Relaxed structures from a DFT study of Ir (Fm-3m); in tension along [111]

They can include metastable forms, forms that only their symmetry keeps from distorting, and reference structures, such as a clean host or a free molecule. Many lattices were held, and may come from another functional.

The crystal (Ir), relaxed in r2SCAN with its tensile strain held at 1% and its other strains free:
{"group": "R-3m", "cell": {"a": 2.712, "c": 6.724}, "sites": [["Ir", "3a", 0, 0, 0]]}

The crystal (Ir), relaxed in r2SCAN with its tensile strain held at 2.5% and its other strains free:
{"group": "R-3m", "cell": {"a": 2.705, "c": 6.823}, "sites": [["Ir", "3a", 0, 0, 0]]}

The crystal (Ir), relaxed in r2SCAN with its tensile strain held at 5% and its other strains free:
{"group": "R-3m", "cell": {"a": 2.694, "c": 6.99}, "sites": [["Ir", "3a", 0, 0, 0]]}

The crystal (Ir), relaxed in r2SCAN with its tensile strain held at 7.5% and its other strains free:
{"group": "R-3m", "cell": {"a": 2.685, "c": 7.156}, "sites": [["Ir", "3a", 0, 0, 0]]}

The crystal (Ir), relaxed in r2SCAN with its tensile strain held at 10% and its other strains free:
{"group": "R-3m", "cell": {"a": 2.677, "c": 7.323}, "sites": [["Ir", "3a", 0, 0, 0]]}

The crystal (Ir), relaxed in r2SCAN with its tensile strain held at 12.5% and its other strains free:
{"group": "R-3m", "cell": {"a": 2.668, "c": 7.489}, "sites": [["Ir", "3a", 0, 0, 0]]}

The crystal (Ir), relaxed in r2SCAN with its tensile strain held at 15% and its other strains free:
{"group": "R-3m", "cell": {"a": 2.658, "c": 7.656}, "sites": [["Ir", "3a", 0, 0, 0]]}

The crystal (Ir), relaxed in r2SCAN with its tensile strain held at 20% and its other strains free:
{"group": "R-3m", "cell": {"a": 2.641, "c": 7.988}, "sites": [["Ir", "3a", 0, 0, 0]]}

The crystal (Ir), relaxed in r2SCAN with its tensile strain held at 22.5% and its other strains free:
{"group": "R-3m", "cell": {"a": 2.634, "c": 8.155}, "sites": [["Ir", "3a", 0, 0, 0]]}

The crystal (Ir), relaxed in r2SCAN with its tensile strain held at 17.5% and its other strains free:
{"group": "R-3m", "cell": {"a": 2.649, "c": 7.822}, "sites": [["Ir", "3a", 0, 0, 0]]}

The crystal (Ir), relaxed in PBEsol with its tensile strain held at 1% and its other strains free:
{"group": "R-3m", "cell": {"a": 2.703, "c": 6.7}, "sites": [["Ir", "3a", 0, 0, 0]]}

The crystal (Ir), relaxed in PBEsol with its tensile strain held at 2.5% and its other strains free:
{"group": "R-3m", "cell": {"a": 2.695, "c": 6.799}, "sites": [["Ir", "3a", 0, 0, 0]]}

The crystal (Ir), relaxed in PBEsol with its tensile strain held at 5% and its other strains free:
{"group": "R-3m", "cell": {"a": 2.684, "c": 6.965}, "sites": [["Ir", "3a", 0, 0, 0]]}

The crystal (Ir), relaxed in PBEsol with its tensile strain held at 7.5% and its other strains free:
{"group": "R-3m", "cell": {"a": 2.675, "c": 7.131}, "sites": [["Ir", "3a", 0, 0, 0]]}

The crystal (Ir), relaxed in PBEsol with its tensile strain held at 10% and its other strains free:
{"group": "R-3m", "cell": {"a": 2.667, "c": 7.297}, "sites": [["Ir", "3a", 0, 0, 0]]}

The crystal (Ir), relaxed in PBEsol with its tensile strain held at 12.5% and its other strains free:
{"group": "R-3m", "cell": {"a": 2.657, "c": 7.462}, "sites": [["Ir", "3a", 0, 0, 0]]}

The crystal (Ir), relaxed in PBEsol with its tensile strain held at 15% and its other strains free:
{"group": "R-3m", "cell": {"a": 2.648, "c": 7.628}, "sites": [["Ir", "3a", 0, 0, 0]]}

The crystal (Ir), relaxed in PBEsol with its tensile strain held at 20% and its other strains free:
{"group": "R-3m", "cell": {"a": 2.631, "c": 7.96}, "sites": [["Ir", "3a", 0, 0, 0]]}

The crystal (Ir), relaxed in PBEsol with its tensile strain held at 22.5% and its other strains free:
{"group": "R-3m", "cell": {"a": 2.624, "c": 8.126}, "sites": [["Ir", "3a", 0, 0, 0]]}

The crystal (Ir), relaxed in PBEsol with its tensile strain held at 17.5% and its other strains free:
{"group": "R-3m", "cell": {"a": 2.64, "c": 7.794}, "sites": [["Ir", "3a", 0, 0, 0]]}

The crystal (Ir), relaxed in RPBE with its tensile strain held at 1% and its other strains free:
{"group": "R-3m", "cell": {"a": 2.742, "c": 6.797}, "sites": [["Ir", "3a", 0, 0, 0]]}

The crystal (Ir), relaxed in RPBE with its tensile strain held at 2.5% and its other strains free:
{"group": "R-3m", "cell": {"a": 2.735, "c": 6.898}, "sites": [["Ir", "3a", 0, 0, 0]]}

The crystal (Ir), relaxed in RPBE with its tensile strain held at 5% and its other strains free:
{"group": "R-3m", "cell": {"a": 2.724, "c": 7.066}, "sites": [["Ir", "3a", 0, 0, 0]]}

The crystal (Ir), relaxed in RPBE with its tensile strain held at 7.5% and its other strains free:
{"group": "R-3m", "cell": {"a": 2.715, "c": 7.234}, "sites": [["Ir", "3a", 0, 0, 0]]}

The crystal (Ir), relaxed in RPBE with its tensile strain held at 10% and its other strains free:
{"group": "R-3m", "cell": {"a": 2.707, "c": 7.403}, "sites": [["Ir", "3a", 0, 0, 0]]}

The crystal (Ir), relaxed in RPBE with its tensile strain held at 12.5% and its other strains free:
{"group": "R-3m", "cell": {"a": 2.697, "c": 7.571}, "sites": [["Ir", "3a", 0, 0, 0]]}

The crystal (Ir), relaxed in RPBE with its tensile strain held at 15% and its other strains free:
{"group": "R-3m", "cell": {"a": 2.688, "c": 7.739}, "sites": [["Ir", "3a", 0, 0, 0]]}

The crystal (Ir), relaxed in RPBE with its tensile strain held at 20% and its other strains free:
{"group": "R-3m", "cell": {"a": 2.671, "c": 8.076}, "sites": [["Ir", "3a", 0, 0, 0]]}

The crystal (Ir), relaxed in RPBE with its tensile strain held at 22.5% and its other strains free:
{"group": "R-3m", "cell": {"a": 2.664, "c": 8.244}, "sites": [["Ir", "3a", 0, 0, 0]]}

The crystal (Ir), relaxed in RPBE with its tensile strain held at 17.5% and its other strains free:
{"group": "R-3m", "cell": {"a": 2.679, "c": 7.907}, "sites": [["Ir", "3a", 0, 0, 0]]}
